Relaxed crystal structures

PdSe2 (C2/c), relaxed in r2SCAN+rVV10:
{"group": "C2/c", "cell": {"a": 10.935, "b": 4.091, "c": 6.67, "beta": 124.77}, "sites": [["Pd", "4c", 0.25, 0.25, 0], ["Se", "8f", 0.108, 0.1708, 0.5535]]}

Ba3PdSe5 (P21/m), relaxed in r2SCAN+rVV10:
{"group": "P2_1/m", "cell": {"a": 10.027, "b": 6.231, "c": 10.78, "beta": 124.25}, "sites": [["Pd", "2a", 0, 0, 0], ["Se", "2e", 0.3434, 0.25, 0.0202], ["Se", "2e", -0.0177, 0.25, 0.1716], ["Se", "2e", 0.8042, 0.25, 0.7917], ["Se", "4f", 0.2941, 0.0572, 0.5881], ["Ba", "2e", 0.5911, 0.25, -0.0716], ["Ba", "2e", 0.3582, 0.25, 0.3239], ["Ba", "2e", 0.0425, 0.25, 0.6901]]}

K2Na2PdSe4 (Cmmm), relaxed in r2SCAN+rVV10:
{"group": "Cmmm", "cell": {"a": 8.794, "b": 13.717, "c": 3.885}, "sites": [["Pd", "2a", 0, 0, 0], ["Se", "4j", 0, 0.1186, 0.5], ["Se", "4i", 0, 0.4128, 0], ["Na", "4h", 0.2881, 0, 0.5], ["K", "4e", 0.25, 0.25, 0]]}

K2Na2PdSe3 (Cmcm), relaxed in r2SCAN+rVV10:
{"group": "Cmcm", "cell": {"a": 8.511, "b": 13.541, "c": 7.596}, "sites": [["Pd", "4c", 0, -0.0015, 0.25], ["Se", "8f", 0, 0.1207, 0.0025], ["Se", "4c", 0, 0.5825, 0.25], ["Na", "8e", 0.2969, 0, 0], ["K", "8g", 0.2482, 0.253, 0.25]]}

K4PdSe5 (Pmma), relaxed in r2SCAN+rVV10:
{"group": "Pmma", "cell": {"a": 7.661, "b": 9.503, "c": 7.564}, "sites": [["K", "4g", 0, 0.2041, 0], ["K", "4k", 0.25, 0.2964, 0.4967], ["Pd", "2c", 0, 0, 0.5], ["Se", "2e", 0.25, 0, 0.2817], ["Se", "2e", 0.25, 0, 0.7176], ["Se", "2f", 0.25, 0.5, 0.9568], ["Se", "4j", 0.0058, 0.5, 0.7452]]}

K4PdTeSe4 (Pmmm), relaxed in r2SCAN+rVV10:
{"group": "Pmmm", "cell": {"a": 3.895, "b": 7.619, "c": 9.615}, "sites": [["K", "2q", 0, 0, 0.2963], ["K", "2t", 0.5, 0.5, 0.195], ["Pd", "1b", 0.5, 0, 0], ["Te", "1g", 0, 0.5, 0.5], ["Se", "2m", 0, 0.2142, 0], ["Se", "2p", 0.5, 0.236, 0.5]]}

K4PdSe4S (Pmm2), relaxed in r2SCAN+rVV10:
{"group": "Pmm2", "cell": {"a": 7.649, "b": 9.398, "c": 7.528}, "sites": [["K", "4i", 0.2491, 0.2058, 0.997], ["K", "2g", 0, 0.2989, 0.4986], ["K", "2h", 0.5, 0.3026, 0.513], ["Pd", "2e", 0.2501, 0, 0.5006], ["Se", "1a", 0, 0, 0.2811], ["Se", "1a", 0, 0, 0.719], ["Se", "1c", 0.5, 0, 0.2829], ["Se", "1c", 0.5, 0, 0.7199], ["Se", "1b", 0, 0.5, 0.9249], ["Se", "1d", 0.5, 0.5, 0.0482], ["Se", "2f", 0.2569, 0.5, 0.2504], ["S", "2f", 0.2337, 0.5, 0.7374]]}

K4PdSe5 (Pmma), relaxed in r2SCAN+rVV10:
{"group": "Pmma", "cell": {"a": 14.866, "b": 9.566, "c": 3.87}, "sites": [["K", "4g", 0, 0.2949, 0], ["K", "4k", 0.25, 0.2039, 0.4736], ["Pd", "2c", 0, 0, 0.5], ["Se", "2f", 0.25, 0.5, 0.9175], ["Se", "4i", 0.1099, 0, 0.9973], ["Se", "4j", 0.1215, 0.5, 0.5215]]}
